Relaxed structures from a DFT study of the Os2Al3-type Ru2Al3(110) / 8 O atoms per nm² / Os2Al3-type Ru2Al3(110) junction

They can include metastable forms and reference structures, such as a clean host or a free molecule. Learned potentials proposed many of the starting structures, and made any amorphous part.

One of the parted halves (Al33Ru24), relaxed in r2SCAN with the first 20 atoms held:
57
Lattice="7.4671 0 0 2.5361 8.3256 0 0 0 35" pbc="T T F"
Al 3.573 0.259 26.109
Ru 0.836 1.093 26.109
Ru 5.411 1.974 26.109
Al 2.674 2.808 26.109
Al 7.491 3.615 26.109
Al 4.841 4.422 26.109
Ru 2.104 5.256 26.109
Ru 6.679 6.137 26.109
Al 3.942 6.971 26.109
Al 8.759 7.778 26.109
Al 2.04 0.726 28.285
Al 6.857 1.533 28.285
Al 4.207 2.341 28.285
Ru 1.47 3.174 28.285
Ru 6.045 4.055 28.285
Al 3.308 4.889 28.285
Al 8.125 5.696 28.285
Al 5.475 6.503 28.285
Ru 2.738 7.337 28.285
Ru 7.313 8.218 28.285
Al 5.358 2.027 17.423
Al 3.904 7.285 17.442
Ru 0.384 1.246 17.463
Al 2.508 2.558 17.495
Ru 3.476 0.322 17.588
Al 7.424 3.668 17.649
Al 8.537 7.841 17.606
Ru 5.423 6.504 19.266
Al 1.963 0.733 19.54
Ru 4.07 2.401 19.502
Al 3.297 4.923 19.466
Ru 1.32 3.263 19.598
Ru 5.933 4.114 19.576
Ru 2.55 7.362 19.565
Al 6.818 1.548 19.727
Al 8.077 5.714 19.682
Ru 7.287 8.207 19.759
Al 4.018 6.937 21.565
Al 2.678 2.823 21.689
Ru 6.65 6.145 21.747
Al 3.516 0.29 21.839
Ru 0.86 1.081 21.771
Ru 5.412 1.973 21.77
Al 7.473 3.63 21.812
Al 4.788 4.426 21.795
Ru 2.124 5.264 21.751
Al 8.79 7.764 21.866
Al 4.203 2.347 23.939
Ru 1.487 3.171 23.927
Ru 6.045 4.058 23.944
Al 8.126 5.697 23.936
Al 5.456 6.506 23.92
Ru 2.78 7.326 23.921
Al 2.038 0.731 23.973
Al 6.861 1.534 23.952
Al 3.302 4.889 23.953
Ru 7.316 8.217 23.955

One of the parted halves (Al30O3Ru18), relaxed in r2SCAN with the first 20 atoms held:
51
Lattice="7.4671 0 0 2.5361 8.3256 0 0 0 35" pbc="T T F"
Ru 6.021 0.44 6.5
Al 3.284 1.274 6.5
Al 0.634 2.081 6.5
Al 5.451 2.888 6.5
Ru 2.714 3.722 6.5
Ru 7.289 4.603 6.5
Al 4.552 5.437 6.5
Al 1.902 6.244 6.5
Al 6.719 7.051 6.5
Ru 3.982 7.885 6.5
Al 0 0 8.676
Al 4.817 0.807 8.676
Ru 2.08 1.641 8.676
Ru 6.655 2.522 8.676
Al 3.918 3.356 8.676
Al 1.268 4.163 8.676
Al 6.085 4.97 8.676
Ru 3.348 5.804 8.676
Ru 7.923 6.685 8.676
Al 5.186 7.519 8.676
Al 3.301 1.27 10.837
Al 0.641 2.093 10.84
Ru 2.726 3.721 10.835
Ru 7.279 4.603 10.844
Al 4.552 5.435 10.844
Al 9.363 6.231 10.839
Al 6.71 7.052 10.835
Ru 3.981 7.881 10.838
Ru 6.009 0.449 10.858
Al 5.451 2.892 10.856
Al 7.466 0.011 13.022
Ru 2.111 1.639 12.993
Al 3.915 3.365 13.049
Al 1.273 4.153 12.961
Al 6.076 4.958 13.044
Ru 3.321 5.774 13.037
Ru 7.892 6.673 13.013
Al 5.194 7.483 13.011
Al 4.749 0.837 13.067
Ru 6.681 2.552 13.066
Al 9.405 6.592 15.007
Al 0.631 1.809 15.073
Ru 5.896 0.519 15.185
Al 6.577 6.801 15.212
Ru 4.079 7.811 15.161
Al 5.843 3.189 15.333
Al 4.188 5.23 15.318
Al 3.447 1.68 15.371
O 4.07 3.411 15.705
O 5.986 5.045 15.658
O 1.92 1.419 16.242

One of the parted halves (Al33O2Ru24), relaxed in r2SCAN with the first 20 atoms held:
59
Lattice="7.4671 0 0 2.5361 8.3256 0 0 0 35" pbc="T T F"
Al 3.573 0.259 26.109
Ru 0.836 1.093 26.109
Ru 5.411 1.974 26.109
Al 2.674 2.808 26.109
Al 7.491 3.615 26.109
Al 4.841 4.422 26.109
Ru 2.104 5.256 26.109
Ru 6.679 6.137 26.109
Al 3.942 6.971 26.109
Al 8.759 7.778 26.109
Al 2.04 0.726 28.285
Al 6.857 1.533 28.285
Al 4.207 2.341 28.285
Ru 1.47 3.174 28.285
Ru 6.045 4.055 28.285
Al 3.308 4.889 28.285
Al 8.125 5.696 28.285
Al 5.475 6.503 28.285
Ru 2.738 7.337 28.285
Ru 7.313 8.218 28.285
O 6.593 2.869 16.616
O 7.977 5.706 16.802
Al 5.355 1.85 17.342
Al 7.505 4.162 17.44
Ru 0.432 1.219 17.473
Al 2.512 2.556 17.523
Al 3.873 7.234 17.495
Al 8.38 7.274 17.466
Ru 3.411 0.293 17.625
Ru 5.415 6.5 19.344
Al 1.932 0.757 19.547
Ru 4.132 2.397 19.45
Ru 1.274 3.286 19.529
Al 3.267 4.911 19.471
Ru 5.92 4.128 19.645
Ru 2.523 7.35 19.572
Al 6.827 1.56 19.714
Ru 7.331 8.209 19.685
Al 8.078 5.706 19.78
Al 2.674 2.819 21.634
Al 3.996 6.944 21.577
Al 3.532 0.28 21.793
Ru 0.85 1.086 21.771
Ru 5.409 1.97 21.768
Al 7.479 3.624 21.813
Al 4.78 4.432 21.803
Ru 2.125 5.253 21.775
Ru 6.655 6.151 21.78
Al 8.781 7.764 21.865
Al 4.194 2.346 23.925
Ru 1.491 3.165 23.924
Ru 6.042 4.055 23.943
Al 8.128 5.695 23.948
Al 5.452 6.508 23.93
Ru 2.779 7.328 23.923
Al 2.046 0.729 23.961
Al 6.858 1.532 23.958
Al 3.303 4.886 23.962
Ru 7.309 8.219 23.951
